Relaxed structures: Pbca PdSe2(001) on I41/amd BaCu2O2(001)

1 cell of PdSe2(001) on 1 of BaCu2O2(001), with [010] along [100]; the film is strained by −1.5% and −3.5% in the plane and +4.7% along its normal. The learned potential PET-MAD placed the film on the substrate, for up to three pairs of terminations. DFT then relaxed up to 6 Å on each side of the interface, with the rest of the substrate held and the rest of the film rigid, and the same atoms of each slab alone.

The strained slab of Pbca PdSe2(001) alone (12 Pd and 24 Se atoms), relaxed in r2SCAN+rVV10:
36
Lattice="5.6927 0 0 0 5.6927 0 0 0 35.84" pbc="T T F"
Se 1.066 1.209 7.069
Se 3.912 5.287 7.069
Pd 4.576 1.805 7.898
Pd 1.729 4.692 7.898
Se 2.368 2.441 8.629
Se 5.214 4.056 8.629
Se 5.166 1.212 11.059
Se 2.321 5.292 11.06
Pd 1.668 1.829 11.837
Pd 4.516 4.68 11.837
Se 3.872 2.435 12.623
Se 1.032 4.058 12.622
Se 1.024 1.216 15.105
Se 3.864 5.287 15.1
Pd 4.509 1.835 15.892
Pd 1.664 4.68 15.891
Se 2.301 2.454 16.678
Se 5.152 4.078 16.681
Se 5.16 1.228 19.153
Se 2.308 5.295 19.159
Pd 1.668 1.829 19.946
Pd 4.516 4.68 19.947
Se 3.872 2.435 20.733
Se 1.032 4.058 20.732
Se 1.024 1.216 23.215
Se 3.864 5.287 23.21
Pd 4.509 1.835 24.002
Pd 1.664 4.68 24.001
Se 2.304 2.446 24.771
Se 5.15 4.068 24.772
Se 5.202 1.211 27.184
Se 2.356 5.288 27.186
Pd 1.723 1.847 27.912
Pd 4.572 4.652 27.915
Se 3.916 2.433 28.742
Se 1.073 4.065 28.743
